Relaxed structures from a DFT study of these cases:
- rutile TiO2 with 2 Sc for Ti and 2 F for O in 8 formula units; lowest arrangement found, stress-free
- anatase TiO2 with 2 Sc for Ti and 2 F for O in 8 formula units; lowest arrangement found, stress-free
- α-PbO2-type TiO2 with 2 Sc for Ti and 2 F for O in 8 formula units; lowest arrangement found, stress-free

They can include metastable forms, forms that only their symmetry keeps from distorting, and reference structures, such as a clean host or a free molecule. Many lattices were held, and may come from another functional. Learned potentials proposed many of the starting structures, and made any amorphous part.

A crystal, started in the rutile structure (2 F, 14 O, 2 Sc and 6 Ti atoms), loosely relaxed in PBEsol with the lattice free:
24
Lattice="4.6465 4.6522 0.0027 4.6376 -4.6433 0.0099 -4.6502 0.0002 -6.052" pbc="T T T"
Ti 0.058 -4.543 -5.971
F -1.355 -1.356 -6.042
O 1.549 1.538 -6.038
Sc 2.285 -2.213 -4.553
O 3.785 0.947 -4.575
O 0.951 3.779 -4.585
F -0.891 0.951 -4.495
O 0.889 -0.816 -4.44
Ti 2.263 2.295 -4.418
O 1.426 1.44 -3.087
O 3.266 3.262 -3.075
Ti 4.624 -0.071 -2.982
O 1.461 -3.247 -2.938
O 3.293 -1.397 -2.93
Ti 0.109 -0.145 -2.885
Ti 2.363 -2.466 -1.61
O 5.62 -0.9 -1.632
O 3.761 0.96 -1.646
O 3.802 -3.725 -1.506
O 0.979 -0.905 -1.513
Ti 2.439 2.365 -1.48
O 1.452 1.428 -0.135
O 3.301 3.281 -0.132
Sc 4.796 0.081 -0.05

A crystal, started in the rutile structure (2 F, 14 O, 2 Sc and 6 Ti atoms), loosely relaxed in PBEsol with the lattice free:
24
Lattice="4.6569 4.6669 0.0128 4.6567 -4.6668 -0.0253 -4.6487 -0.0247 -6.0261" pbc="T T T"
Ti -0.134 0.037 -5.906
O 3.706 0.882 -4.733
Ti 2.241 2.316 -4.736
O 0.888 3.705 -4.717
Sc 2.254 -2.32 -4.567
O 0.801 -0.89 -4.562
O -0.949 0.864 -4.559
Sc 4.614 -0.032 -3.134
O 1.399 1.371 -3.106
O 3.177 3.186 -3.085
O 1.39 -3.253 -2.985
O 3.19 -1.467 -2.963
Ti -0.081 -0.172 -2.983
Ti 2.318 -2.401 -1.655
Ti 2.34 2.095 -1.743
O 3.708 -3.807 -1.623
O 0.849 -0.939 -1.587
F 5.601 -0.977 -1.508
O 3.694 0.898 -1.48
O 1.368 1.442 -0.181
F 3.214 3.268 -0.164
Ti 4.727 -4.512 -0.094
O 3.208 -1.431 -0.058
O 6.015 1.386 -0.047

A crystal, started in the rutile structure (2 F, 14 O, 2 Sc and 6 Ti atoms), loosely relaxed in PBEsol with the lattice free:
24
Lattice="4.6726 4.662 -0.012 4.6459 -4.6353 -0.0099 -4.6451 -0.012 -6.0359" pbc="T T T"
O 1.438 -3.226 -5.971
F 3.29 -1.357 -6.002
Ti -0.049 0.081 -5.971
O 0.953 -0.93 -4.679
O -0.924 0.965 -4.679
O 3.745 0.901 -4.554
Ti 2.267 2.395 -4.476
O 0.896 3.755 -4.529
Ti 2.193 -2.336 -4.37
Ti 4.495 0.025 -3.183
O 3.237 3.226 -3.164
O 1.459 1.439 -3.139
O 1.403 -3.235 -3.026
O 3.225 -1.425 -3.032
Sc 0.008 -0.007 -3.017
F 5.595 -0.917 -1.557
O 3.854 0.821 -1.563
Sc 2.429 2.258 -1.561
O 3.737 -3.714 -1.409
Ti 2.363 -2.345 -1.363
O 0.93 -0.916 -1.397
O 6.082 1.423 -0.054
O 3.247 -1.399 -0.038
Ti 0.167 0.121 -0.05

A crystal, started in the rutile structure (2 F, 14 O, 2 Sc and 6 Ti atoms), loosely relaxed in PBEsol with the lattice free:
24
Lattice="4.6014 4.6067 -0.0026 4.7095 -4.7149 0.0057 -4.6574 0.0594 -6.0252" pbc="T T T"
Ti 0.111 -0.051 -6.009
O -1.39 -1.356 -5.872
Ti 4.561 0.091 -5.924
O 1.364 1.41 -5.86
Sc 2.341 -2.303 -4.618
O 0.869 -0.861 -4.49
O -0.914 0.916 -4.479
O 3.765 0.871 -4.502
Ti 2.198 2.462 -4.469
O 0.846 3.796 -4.493
Ti -0.081 0.128 -3.11
F 1.4 -3.28 -2.995
O 3.263 -1.431 -2.99
Ti 4.532 -0.194 -2.95
O 1.402 1.421 -3
O 3.204 3.217 -2.999
O 3.848 -3.855 -1.499
F 0.935 -0.94 -1.527
O 5.554 -0.922 -1.49
O 3.766 0.866 -1.507
Ti 2.435 2.207 -1.534
Sc 2.427 -2.402 -1.381
O 1.385 1.367 -0.149
O 3.251 3.233 -0.139

A crystal, started in the rutile structure (2 F, 14 O, 2 Sc and 6 Ti atoms), loosely relaxed in PBEsol with the lattice free:
24
Lattice="4.6454 4.6495 -0.0053 4.6656 -4.6697 -0.0194 -4.6395 0.001 -6.0238" pbc="T T T"
O -1.38 -1.442 -5.998
O 1.472 1.417 -6.016
Ti 0.008 -0.065 -5.892
Ti 2.492 2.158 -4.605
Sc 2.389 -2.32 -4.497
O 0.915 -0.884 -4.542
O -0.843 0.876 -4.545
F 0.97 3.712 -4.469
O 3.793 0.88 -4.447
O 1.462 1.456 -3.058
O 3.245 3.257 -3.069
Ti 0.095 0.131 -2.983
O 1.418 -3.28 -2.912
O 3.3 -1.402 -2.922
Ti 4.57 0.064 -2.798
Ti 2.384 2.531 -1.667
O 3.783 -3.734 -1.642
Ti 2.291 -2.331 -1.562
O 0.967 -0.915 -1.636
O 5.569 -0.916 -1.498
O 3.719 0.915 -1.481
F 1.406 1.399 -0.077
O 3.193 3.178 -0.129
Sc 4.594 4.57 -0.061

A crystal, started in the rutile structure (2 F, 14 O, 2 Sc and 6 Ti atoms), relaxed in PBEsol with the lattice free:
24
Lattice="4.6592 4.662 0.0166 4.6359 -4.6388 -0.0114 -4.6509 -0.0297 -6.0383" pbc="T T T"
O -1.431 -1.445 -6.028
Ti -4.555 -0.024 -5.974
O 1.484 1.452 -6.014
Sc 2.4 -2.409 -4.582
O 3.763 0.885 -4.571
O 0.915 3.735 -4.551
F 0.925 -0.961 -4.473
O -0.853 0.83 -4.424
Ti 2.345 2.238 -4.434
O 1.422 1.381 -3.081
O 3.257 3.22 -3.064
F 1.362 -3.258 -2.98
O 3.206 -1.426 -2.952
Ti 4.499 -0.145 -2.997
Ti -0.117 0.09 -2.891
O 5.585 -0.922 -1.665
O 3.734 0.932 -1.664
O 3.701 -3.715 -1.536
O 0.905 -0.908 -1.518
Ti 2.362 2.388 -1.507
Ti 2.328 -2.187 -1.331
Sc 4.665 0.079 -0.066
O 1.412 1.393 -0.137
O 3.266 3.244 -0.125

A crystal, started in the rutile structure (2 F, 14 O, 2 Sc and 6 Ti atoms), relaxed in r2SCAN+rVV10 with the lattice free:
24
Lattice="4.6499 4.6527 0.0144 4.6288 -4.6316 -0.0101 -4.6421 -0.0264 -6.0566" pbc="T T T"
O -1.426 -1.446 -6.048
Ti -4.553 -0.022 -6
O 1.484 1.448 -6.031
Sc 2.393 -2.402 -4.598
O 3.759 0.887 -4.579
O 0.914 3.733 -4.565
F 0.92 -0.959 -4.478
Ti 2.338 2.24 -4.458
O -0.854 0.83 -4.437
O 1.423 1.379 -3.089
O 3.256 3.215 -3.072
F 1.359 -3.251 -2.983
O 3.201 -1.419 -2.96
Ti 4.495 -0.139 -3.009
Ti -0.115 0.091 -2.908
O 5.579 -0.92 -1.671
O 3.728 0.933 -1.663
O 3.695 -3.711 -1.543
O 0.905 -0.911 -1.52
Ti 2.36 2.38 -1.52
Ti 2.325 -2.188 -1.341
Sc 4.659 0.071 -0.066
O 1.403 1.392 -0.136
O 3.256 3.243 -0.122

A crystal, started in the rutile structure (2 F, 14 O, 2 Sc and 6 Ti atoms), relaxed in LDA with the lattice free:
24
Lattice="4.6088 4.611 0.0126 4.5899 -4.5921 -0.0102 -4.6009 -0.0241 -5.9908" pbc="T T T"
O -1.41 -1.428 -5.974
O 1.471 1.435 -5.967
Ti -4.531 -0.029 -5.934
Sc 2.369 -2.384 -4.55
O 3.729 0.883 -4.533
O 0.912 3.698 -4.514
F 0.915 -0.946 -4.428
O -0.844 0.828 -4.395
Ti 2.321 2.234 -4.411
F 1.348 -3.225 -2.95
Ti 4.462 -0.138 -2.983
O 1.409 1.367 -3.049
O 3.231 3.192 -3.042
O 3.172 -1.412 -2.931
Ti -0.108 0.087 -2.875
O 5.533 -0.911 -1.655
O 3.697 0.928 -1.649
O 3.662 -3.676 -1.516
O 0.897 -0.903 -1.508
Ti 2.33 2.346 -1.503
Ti 2.309 -2.174 -1.331
Sc 4.619 0.07 -0.068
O 1.391 1.38 -0.142
O 3.232 3.217 -0.118

A crystal, started in the columbite structure (2 F, 14 O, 2 Sc and 6 Ti atoms), loosely relaxed in PBEsol with the lattice free:
24
Lattice="0.0592 0.0001 5.001 4.6215 5.5283 0.0548 -4.603 5.5129 -0.0546" pbc="T T T"
O -1.298 7.766 0.169
O -1.052 4.892 0.36
O -1.212 2.077 0.516
O 3.52 4.933 0.532
Ti 2.26 3.733 1.131
Sc -0.023 6.529 1.178
Ti -2.161 3.799 1.256
Ti -0.008 0.869 1.461
O 1.251 2.086 2.04
O -3.507 4.87 1.997
O 1.065 4.858 2.069
F 1.321 7.693 2.281
O -1.255 8.833 2.679
O -1.212 3.413 2.921
O -1.063 6.138 2.932
O 3.638 6.201 3.032
Ti 0.068 4.593 3.65
Ti -2.163 7.459 3.563
Sc 0.03 9.939 3.799
Ti 2.462 7.362 4.044
O 1.257 3.448 4.533
F -3.48 6.172 4.543
O 1.176 6.157 4.504
O 1.433 8.833 4.793

A crystal, started in the columbite structure (ScTi3O7F), loosely relaxed in PBEsol with the lattice free:
{"group": "P-1", "cell": {"a": 5.003, "b": 7.176, "c": 7.218, "alpha": 100.04, "beta": 90.62, "gamma": 90.68}, "sites": [["F", "2i", 0.4149, 0.6928, 0.5752], ["O", "2i", 0.0387, 0.6907, 0.0932], ["O", "2i", 0.0924, 0.9226, 0.8018], ["O", "2i", 0.0935, 0.4233, 0.3117], ["O", "2i", 0.0939, 0.1927, 0.5703], ["O", "2i", 0.4017, 0.9306, 0.3067], ["O", "2i", 0.4054, 0.1879, 0.0755], ["O", "2i", 0.459, 0.405, 0.8048], ["Sc", "2i", 0.2519, 0.6521, 0.851], ["Ti", "2i", 0.2151, 0.6669, 0.3177], ["Ti", "2i", 0.2159, 0.1596, 0.3257], ["Ti", "2i", 0.286, 0.1612, 0.832]]}

A crystal, started in the columbite structure (ScTi3O7F), loosely relaxed in PBEsol with the lattice free:
{"group": "P2_1", "cell": {"a": 7.127, "b": 4.96, "c": 7.348, "beta": 100.87}, "sites": [["F", "2a", 0.0577, 0.0782, 0.4198], ["O", "2a", 0.057, 0.4226, 0.9256], ["O", "2a", 0.1744, 0.886, 0.8115], ["O", "2a", 0.1753, 0.5723, 0.3033], ["O", "2a", 0.3176, 0.08, 0.1961], ["O", "2a", 0.3479, 0.4273, 0.6977], ["O", "2a", 0.4393, 0.9303, 0.5749], ["O", "2a", 0.4466, 0.5745, 0.0744], ["Sc", "2a", 0.0998, 0.2348, 0.6828], ["Ti", "2a", 0.0864, 0.2702, 0.1513], ["Ti", "2a", 0.4157, 0.7631, 0.3465], ["Ti", "2a", 0.4234, 0.7386, 0.8459]]}

A crystal, started in the columbite structure (ScTi3O7F), loosely relaxed in PBEsol with the lattice free:
{"group": "Cc", "cell": {"a": 9.251, "b": 11.014, "c": 5.008, "beta": 90.98}, "sites": [["F", "4a", 0.3653, 0.1911, 0.0864], ["O", "4a", 0.1067, 0.4509, 0.4614], ["O", "4a", 0.1172, 0.0632, 0.9025], ["O", "4a", 0.131, 0.3068, 0.9041], ["O", "4a", 0.1361, 0.1896, 0.4072], ["O", "4a", 0.3663, 0.3052, 0.5918], ["O", "4a", 0.381, 0.0599, 0.5975], ["O", "4a", 0.3931, 0.4503, 0.0389], ["Sc", "4a", 0.2495, 0.3496, 0.2491], ["Ti", "4a", 0.0019, 0.4241, 0.7946], ["Ti", "4a", 0.2352, 0.168, 0.7189], ["Ti", "4a", 0.4977, 0.4162, 0.721]]}

A crystal, started in the columbite structure (2 F, 14 O, 2 Sc and 6 Ti atoms), loosely relaxed in PBEsol with the lattice free:
24
Lattice="-0.0588 -0.0166 4.997 4.5984 5.5004 -0.073 -4.6415 5.5361 0.0358" pbc="T T T"
O 3.632 4.935 0.14
O -1.206 2.144 0.435
O -1.064 4.884 0.445
F -1.258 7.621 0.432
Ti -0.05 0.908 1.113
Ti -2.415 3.673 1.181
Sc 2.32 3.848 1.249
Ti -0.094 6.333 1.52
O 1.149 7.627 1.928
O 1.255 2.077 2.027
O -3.539 4.828 2.048
O 0.937 4.971 2.26
O 3.582 6.006 2.614
O -1.284 3.389 2.878
O -1.124 6.182 3.015
O -1.262 8.862 2.957
Sc 2.306 7.242 3.612
Ti -2.536 7.419 3.64
Ti -0.031 10.071 3.606
Ti -0.192 4.454 3.811
O 1.182 3.391 4.501
O -3.598 6.213 4.533
O 1.195 8.921 4.5
F 0.961 6.085 4.723

A crystal, started in the columbite structure (ScTi3O7F), relaxed in PBEsol with the lattice free:
{"group": "P-1", "cell": {"a": 4.998, "b": 7.175, "c": 7.218, "alpha": 100.36, "beta": 90.9, "gamma": 91.1}, "sites": [["F", "2i", 0.4513, 0.3088, 0.416], ["O", "2i", 0.0451, 0.5985, 0.6947], ["O", "2i", 0.0725, 0.3063, 0.9226], ["O", "2i", 0.1024, 0.0693, 0.194], ["O", "2i", 0.104, 0.8157, 0.4279], ["O", "2i", 0.4079, 0.0774, 0.7007], ["O", "2i", 0.4097, 0.573, 0.1906], ["O", "2i", 0.4152, 0.8037, 0.9236], ["Sc", "2i", 0.2314, 0.3446, 0.664], ["Ti", "2i", 0.2041, 0.8487, 0.6757], ["Ti", "2i", 0.2508, 0.3309, 0.1452], ["Ti", "2i", 0.2787, 0.8271, 0.1662]]}

A crystal, started in the columbite structure (ScTi3O7F), loosely relaxed in r2SCAN+rVV10 with the lattice free:
{"group": "P-1", "cell": {"a": 5.002, "b": 7.18, "c": 7.184, "alpha": 100.11, "beta": 91.02, "gamma": 91.32}, "sites": [["F", "2i", 0.0423, 0.085, 0.1902], ["O", "2i", 0.087, 0.3092, 0.9276], ["O", "2i", 0.0873, 0.5765, 0.6958], ["O", "2i", 0.0933, 0.8015, 0.421], ["O", "2i", 0.3952, 0.0722, 0.6828], ["O", "2i", 0.3961, 0.3078, 0.4311], ["O", "2i", 0.4274, 0.5788, 0.1914], ["O", "2i", 0.463, 0.809, 0.8999], ["Sc", "2i", 0.2717, 0.8412, 0.1519], ["Ti", "2i", 0.2223, 0.3308, 0.6736], ["Ti", "2i", 0.2465, 0.3558, 0.1688], ["Ti", "2i", 0.2961, 0.8211, 0.6481]]}

A crystal, started in the columbite structure (ScTi3O7F), loosely relaxed in LDA with the lattice free:
{"group": "P-1", "cell": {"a": 4.947, "b": 7.026, "c": 7.127, "alpha": 99.11, "beta": 90.75, "gamma": 92.39}, "sites": [["F", "2i", 0.0279, 0.0859, 0.1922], ["O", "2i", 0.0764, 0.306, 0.9285], ["O", "2i", 0.0946, 0.5789, 0.6972], ["O", "2i", 0.101, 0.8026, 0.4158], ["O", "2i", 0.3886, 0.3131, 0.4313], ["O", "2i", 0.3928, 0.0741, 0.6783], ["O", "2i", 0.4286, 0.5832, 0.1855], ["O", "2i", 0.4841, 0.8199, 0.8964], ["Sc", "2i", 0.2822, 0.8561, 0.1458], ["Ti", "2i", 0.2229, 0.3232, 0.6788], ["Ti", "2i", 0.2387, 0.358, 0.1693], ["Ti", "2i", 0.3009, 0.8125, 0.6408]]}
